Relaxed structures: Fm-3m NaF(100) on R-3m NaErS2(10-11)

10 cells of NaF(100) on 4 of NaErS2(10-11), with [010] along [2-31-1]; the film is strained by +4.7% and −3.8% in the plane and +0.1% along its normal. The learned potential PET-MAD placed the film on the substrate, for up to three pairs of terminations. DFT then relaxed up to 6 Å on each side of the interface, with the rest of the substrate held and the rest of the film rigid, and the same atoms of each slab alone.

The interface (24 Er, 80 F, 104 Na and 48 S atoms), relaxed in r2SCAN+rVV10:
256
Lattice="-5.871 -6.6425 0 9.785 -6.6425 0 0 0 51.2" pbc="T T F"
Na 5.837 -9.874 6.617
Na 3.88 -3.232 6.617
S -0.028 -8.146 7.141
S 3.943 -8.068 7.094
S 7.8 -8.146 7.141
S 1.986 -1.426 7.094
Er 1.935 -6.752 8.137
Er -0.022 -0.109 8.137
Er -1.934 -6.662 8.18
Er 5.894 -6.662 8.18
S 1.982 -11.553 8.909
S -3.938 -4.872 8.857
S 0.025 -4.911 8.909
S 3.89 -4.872 8.857
Na 0.029 -9.601 9.674
Na 3.885 -9.588 9.659
Na -1.928 -2.959 9.674
Na 1.928 -2.946 9.659
S -1.968 -7.656 10.625
S 1.968 -7.664 10.621
S 5.86 -7.656 10.625
S 0.011 -1.022 10.621
Er -3.917 -5.906 11.434
Er 0.005 -5.916 11.43
Er 3.911 -5.906 11.434
Er 7.833 -5.916 11.43
S 3.914 -10.891 12.327
S -1.957 -4.248 12.327
S 1.957 -4.248 12.327
S 5.871 -4.248 12.327
Na -1.957 -8.949 13.139
Na 1.957 -8.949 13.139
Na 5.871 -8.949 13.139
Na 0 -2.306 13.139
S -3.914 -7.007 13.95
S 0 -7.007 13.95
S 3.914 -7.007 13.95
S 7.828 -7.007 13.95
Er 3.914 -11.982 14.809
Er -1.957 -5.339 14.809
Er 1.957 -5.339 14.809
Er 5.871 -5.339 14.809
S 1.957 -10.314 15.667
S 5.871 -10.314 15.667
S 0 -3.672 15.667
S 3.914 -3.672 15.667
Na 0 -8.372 16.479
Na 3.914 -8.372 16.479
Na 7.828 -8.372 16.479
Na 1.957 -1.73 16.479
S 3.914 -13.073 17.29
S -1.957 -6.43 17.29
S 1.957 -6.43 17.29
S 5.871 -6.43 17.29
Er 1.957 -11.405 18.149
Er -3.914 -4.763 18.149
Er 0 -4.763 18.149
Er 3.914 -4.763 18.149
S 0 -9.738 19.008
S 3.914 -9.738 19.008
S -1.957 -3.095 19.008
S 1.957 -3.095 19.008
Na -1.957 -7.796 19.819
Na 1.957 -7.796 19.819
Na 5.871 -7.796 19.819
Na 0 -1.153 19.819
S -3.914 -5.854 20.63
S 0 -5.854 20.63
S 3.914 -5.854 20.63
S 7.828 -5.854 20.63
Er 3.878 -10.827 21.516
Er -1.964 -4.209 21.458
Er 1.966 -4.209 21.472
Er 5.898 -4.192 21.505
S -1.958 -9.117 22.276
S 5.881 -9.113 22.276
S -0.011 -2.468 22.273
S 1.947 -9.179 22.373
Na -3.945 -7.154 23.221
Na 0.08 -7.189 23.229
Na 3.831 -7.184 23.266
Na 7.854 -7.156 23.274
S 3.933 -11.866 24.034
S -1.94 -5.215 24.005
S 1.937 -5.182 24.004
S 5.832 -5.248 24.038
Er 5.843 -10.085 24.66
Er 0.023 -3.405 24.669
Er 3.905 -3.443 24.67
Er 1.95 -10.193 25.003
S -0.049 -8.592 25.663
S 3.968 -8.615 25.696
S 1.963 -2.002 25.711
S 7.818 -8.748 25.785
Na -1.984 -6.831 26.189
Na 6.031 -6.778 26.396
F 1.698 -11.138 26.943
Na 3.338 -12.141 28.162
Na 3.198 -8.456 28.322
Na -0.476 -2.04 28.339
Na -0.196 -8.453 28.4
F -1.822 -6.873 28.431
F 4.667 -6.794 28.445
Na 6.274 -8.786 28.506
Na 2.867 -5.27 28.514
Na 2.573 -2.02 28.483
F 4.662 -10.363 28.602
F -4.886 -6.988 28.641
F 1.42 -6.965 28.638
F 7.534 -6.915 28.565
Na 6.08 -5.141 28.623
F 1.192 -3.715 28.634
F 4.406 -3.629 28.585
Na -3.482 -5.296 28.697
Na -0.244 -5.308 28.666
F -1.915 -3.771 28.699
F 3.062 -8.621 30.743
F 3.184 -11.904 30.828
Na 4.697 -10.296 30.828
F -0.039 -8.645 30.779
F 6.17 -8.632 30.832
Na -1.762 -6.966 30.84
Na 7.666 -6.981 30.797
Na 4.562 -6.94 30.771
F 2.889 -5.306 30.847
F 6.024 -5.222 30.845
Na 4.308 -3.615 30.837
F 2.67 -1.979 30.84
Na -4.919 -6.972 30.852
Na 1.421 -6.963 30.851
F -3.418 -5.323 30.919
F -0.269 -5.345 30.907
Na -1.932 -3.651 30.898
Na 1.179 -3.634 30.855
F -0.486 -1.992 30.862
Na 1.626 -10.25 30.993
Na 3.252 -11.954 33.131
F 4.699 -10.275 33.134
Na -0.088 -8.609 33.132
Na 3.074 -8.604 33.128
Na 6.183 -8.621 33.119
F -4.883 -6.963 33.15
F -1.738 -6.975 33.143
F 1.405 -6.977 33.14
F 4.529 -6.955 33.112
F 7.644 -6.956 33.13
Na 2.864 -5.298 33.123
Na 5.99 -5.298 33.135
F 1.195 -3.644 33.147
F 4.332 -3.632 33.136
Na -0.478 -1.981 33.136
Na 2.651 -1.978 33.13
F 1.59 -10.26 33.178
Na -3.411 -5.305 33.154
Na -0.272 -5.308 33.151
F -1.943 -3.644 33.165
F 3.248 -11.942 35.427
Na 1.585 -10.281 35.427
Na 4.716 -10.281 35.427
F -0.078 -8.62 35.427
F 3.053 -8.62 35.427
F 6.184 -8.62 35.427
Na -4.873 -6.96 35.427
Na -1.742 -6.96 35.427
Na 1.389 -6.96 35.427
Na 4.52 -6.96 35.427
Na 7.652 -6.96 35.427
F -3.405 -5.299 35.427
F -0.274 -5.299 35.427
F 2.857 -5.299 35.427
F 5.988 -5.299 35.427
Na -1.938 -3.639 35.427
Na 1.194 -3.639 35.427
Na 4.325 -3.639 35.427
F -0.47 -1.978 35.427
F 2.661 -1.978 35.427
Na 3.248 -11.942 37.703
F 1.585 -10.281 37.703
F 4.716 -10.281 37.703
Na -0.078 -8.62 37.703
Na 3.053 -8.62 37.703
Na 6.184 -8.62 37.703
F -4.873 -6.96 37.703
F -1.742 -6.96 37.703
F 1.389 -6.96 37.703
F 4.52 -6.96 37.703
F 7.652 -6.96 37.703
Na -3.405 -5.299 37.703
Na -0.274 -5.299 37.703
Na 2.857 -5.299 37.703
Na 5.988 -5.299 37.703
F -1.938 -3.639 37.703
F 1.194 -3.639 37.703
F 4.325 -3.639 37.703
Na -0.47 -1.978 37.703
Na 2.661 -1.978 37.703
F 3.248 -11.942 39.978
Na 1.585 -10.281 39.978
Na 4.716 -10.281 39.978
F -0.078 -8.62 39.978
F 3.053 -8.62 39.978
F 6.184 -8.62 39.978
Na -4.873 -6.96 39.978
Na -1.742 -6.96 39.978
Na 1.389 -6.96 39.978
Na 4.52 -6.96 39.978
Na 7.652 -6.96 39.978
F -3.405 -5.299 39.978
F -0.274 -5.299 39.978
F 2.857 -5.299 39.978
F 5.988 -5.299 39.978
Na -1.938 -3.639 39.978
Na 1.194 -3.639 39.978
Na 4.325 -3.639 39.978
F -0.47 -1.978 39.978
F 2.661 -1.978 39.978
Na 3.255 -11.94 42.269
F 1.592 -10.278 42.264
F 4.723 -10.278 42.264
Na -0.072 -8.618 42.269
Na 3.059 -8.618 42.269
Na 6.19 -8.618 42.269
F -4.866 -6.956 42.264
F -1.735 -6.956 42.264
F 1.396 -6.956 42.264
F 4.527 -6.956 42.264
F 7.659 -6.956 42.264
Na -3.399 -5.297 42.269
Na -0.268 -5.297 42.269
Na 2.863 -5.297 42.269
Na 5.995 -5.297 42.269
F -1.931 -3.635 42.264
F 1.2 -3.635 42.264
F 4.332 -3.635 42.264
Na -0.464 -1.976 42.269
Na 2.668 -1.976 42.269
Na 1.585 -10.284 44.54
Na 4.716 -10.284 44.54
Na -4.873 -6.962 44.54
Na -1.742 -6.962 44.54
Na 1.389 -6.962 44.54
Na 4.521 -6.962 44.54
Na 7.652 -6.962 44.54
Na -1.938 -3.641 44.54
Na 1.194 -3.641 44.54
Na 4.325 -3.641 44.54
F 3.25 -11.944 44.575
F -0.077 -8.622 44.575
F 3.054 -8.622 44.575
F 6.186 -8.622 44.575
F -3.404 -5.301 44.575
F -0.273 -5.301 44.575
F 2.859 -5.301 44.575
F 5.99 -5.301 44.575
F -0.468 -1.98 44.575
F 2.663 -1.98 44.575

The strained slab of Fm-3m NaF(100) alone (80 F and 80 Na atoms), relaxed in r2SCAN+rVV10:
160
Lattice="-5.871 -6.6425 0 9.785 -6.6425 0 0 0 30.24" pbc="T T F"
Na 3.247 -11.947 7.135
F 1.584 -10.287 7.119
F 4.715 -10.287 7.119
Na -0.08 -8.624 7.136
Na 3.05 -8.625 7.136
Na 6.181 -8.626 7.135
F -4.874 -6.965 7.119
F -1.743 -6.965 7.119
F 1.388 -6.964 7.12
F 4.519 -6.965 7.119
F 7.65 -6.965 7.118
Na -3.406 -5.306 7.135
Na -0.277 -5.303 7.136
Na 2.856 -5.304 7.136
Na 5.987 -5.305 7.136
F -1.939 -3.644 7.119
F 1.192 -3.644 7.12
F 4.324 -3.643 7.119
Na -0.473 -1.982 7.135
Na 2.66 -1.983 7.136
F 3.247 -11.946 9.416
Na 1.583 -10.286 9.412
Na 4.715 -10.286 9.412
F -0.08 -8.625 9.416
F 3.052 -8.626 9.417
F 6.183 -8.625 9.416
Na -4.875 -6.965 9.412
Na -1.744 -6.964 9.413
Na 1.385 -6.962 9.414
Na 4.519 -6.965 9.412
Na 7.648 -6.962 9.412
F -3.406 -5.304 9.416
F -0.276 -5.303 9.417
F 2.856 -5.304 9.416
F 5.988 -5.305 9.416
Na -1.94 -3.643 9.413
Na 1.192 -3.643 9.413
Na 4.323 -3.643 9.412
F -0.471 -1.982 9.416
F 2.66 -1.982 9.416
Na 3.249 -11.947 11.703
F 1.586 -10.286 11.703
F 4.718 -10.286 11.703
Na -0.078 -8.626 11.703
Na 3.055 -8.627 11.704
Na 6.185 -8.625 11.704
F -4.872 -6.964 11.703
F -1.741 -6.964 11.703
F 1.39 -6.965 11.703
F 4.522 -6.965 11.703
F 7.653 -6.964 11.703
Na -3.405 -5.304 11.703
Na -0.273 -5.304 11.703
Na 2.86 -5.306 11.703
Na 5.99 -5.304 11.703
F -1.937 -3.643 11.703
F 1.195 -3.643 11.703
F 4.326 -3.644 11.703
Na -0.47 -1.983 11.703
Na 2.662 -1.982 11.703
F 3.25 -11.946 13.99
Na 1.587 -10.285 13.99
Na 4.718 -10.285 13.99
F -0.076 -8.625 13.99
F 3.055 -8.625 13.99
F 6.186 -8.625 13.99
Na -4.871 -6.964 13.99
Na -1.74 -6.964 13.99
Na 1.391 -6.964 13.99
Na 4.522 -6.964 13.99
Na 7.654 -6.964 13.99
F -3.403 -5.303 13.99
F -0.272 -5.303 13.99
F 2.859 -5.303 13.99
F 5.99 -5.304 13.99
Na -1.936 -3.643 13.99
Na 1.196 -3.643 13.99
Na 4.327 -3.643 13.99
F -0.468 -1.982 13.99
F 2.663 -1.982 13.99
Na 3.25 -11.946 16.265
F 1.587 -10.285 16.265
F 4.718 -10.285 16.265
Na -0.076 -8.625 16.265
Na 3.055 -8.625 16.265
Na 6.186 -8.625 16.265
F -4.871 -6.964 16.265
F -1.74 -6.964 16.265
F 1.391 -6.964 16.265
F 4.522 -6.964 16.265
F 7.654 -6.964 16.265
Na -3.403 -5.303 16.265
Na -0.272 -5.303 16.265
Na 2.859 -5.303 16.265
Na 5.99 -5.304 16.265
F -1.936 -3.643 16.265
F 1.196 -3.643 16.265
F 4.327 -3.643 16.265
Na -0.468 -1.982 16.265
Na 2.663 -1.982 16.265
F 3.25 -11.946 18.541
Na 1.587 -10.285 18.541
Na 4.718 -10.285 18.541
F -0.076 -8.625 18.541
F 3.055 -8.625 18.541
F 6.186 -8.625 18.541
Na -4.871 -6.964 18.541
Na -1.74 -6.964 18.541
Na 1.391 -6.964 18.541
Na 4.522 -6.964 18.541
Na 7.654 -6.964 18.541
F -3.403 -5.303 18.541
F -0.272 -5.303 18.541
F 2.859 -5.303 18.541
F 5.99 -5.304 18.541
Na -1.936 -3.643 18.541
Na 1.196 -3.643 18.541
Na 4.327 -3.643 18.541
F -0.468 -1.982 18.541
F 2.663 -1.982 18.541
Na 3.257 -11.944 20.832
F 1.594 -10.282 20.826
F 4.725 -10.282 20.826
Na -0.07 -8.623 20.832
Na 3.061 -8.623 20.832
Na 6.192 -8.623 20.832
F -4.864 -6.961 20.826
F -1.733 -6.961 20.826
F 1.398 -6.961 20.826
F 4.529 -6.961 20.826
F 7.661 -6.961 20.826
Na -3.397 -5.302 20.832
Na -0.266 -5.302 20.832
Na 2.865 -5.301 20.832
Na 5.997 -5.301 20.832
F -1.929 -3.639 20.826
F 1.202 -3.639 20.826
F 4.334 -3.639 20.826
Na -0.462 -1.98 20.832
Na 2.67 -1.98 20.832
F 3.252 -11.948 23.138
Na 1.587 -10.288 23.103
Na 4.718 -10.288 23.103
F -0.075 -8.627 23.138
F 3.056 -8.627 23.138
F 6.188 -8.627 23.138
Na -4.871 -6.967 23.103
Na -1.74 -6.967 23.103
Na 1.391 -6.967 23.103
Na 4.522 -6.967 23.103
Na 7.654 -6.967 23.103
F -3.402 -5.306 23.138
F -0.271 -5.306 23.138
F 2.861 -5.306 23.138
F 5.992 -5.306 23.138
Na -1.936 -3.645 23.103
Na 1.196 -3.645 23.103
Na 4.327 -3.645 23.103
F -0.466 -1.984 23.138
F 2.665 -1.984 23.138
